Relaxed crystal structures

Li4Ge3SiO10 (P1), relaxed in r2SCAN:
{"group": "P1", "cell": {"a": 4.925, "b": 6.003, "c": 7.933, "alpha": 89.63, "beta": 71.66, "gamma": 90.08}, "sites": [["Li", "1a", 0, 0, 0], ["Li", "1a", 0.1145, 0.2978, 0.7737], ["Li", "1a", 0.5029, 0.2974, 0.9951], ["Li", "1a", 0.6199, 0.0047, 0.7689], ["Ge", "1a", -0.089, 0.4876, 0.1818], ["Ge", "1a", 0.2103, 0.8024, 0.6006], ["Ge", "1a", 0.4158, 0.8067, 0.1737], ["Si", "1a", 0.7082, 0.4932, 0.6023], ["O", "1a", 0.0988, 0.3045, 0.0269], ["O", "1a", 0.3661, 0.5421, 0.6289], ["O", "1a", 0.2358, 0.9902, 0.7537], ["O", "1a", 0.383, 0.9036, 0.3866], ["O", "1a", 0.572, 0.5355, 0.1525], ["O", "1a", 0.6044, 0.9894, 0.0163], ["O", "1a", 0.8455, 0.7401, 0.6266], ["O", "1a", 0.7383, 0.317, 0.7447], ["O", "1a", 0.8669, 0.4071, 0.4008], ["O", "1a", 1.0728, 0.7579, 0.1514]]}
